Relaxed crystal structures

MgGe64 (P-43m), no spin, relaxed in r2SCAN:
{"group": "P-43m", "cell": {"a": 11.421}, "sites": [["Mg", "1a", 0, 0, 0], ["Ge", "4e", 0.1323, 0.1323, 0.1323], ["Ge", "4e", 0.6248, 0.6248, 0.6248], ["Ge", "12i", 0.3767, 0.3767, 0.1243], ["Ge", "12i", 0.1262, 0.1262, 0.6241], ["Ge", "6f", 0.2539, 0, 0], ["Ge", "6g", 0.2504, 0.5, 0.5], ["Ge", "12h", 0.2502, 0.5, 0], ["Ge", "4e", 0.2563, 0.2563, 0.2563], ["Ge", "4e", 0.7495, 0.7495, 0.7495]]}
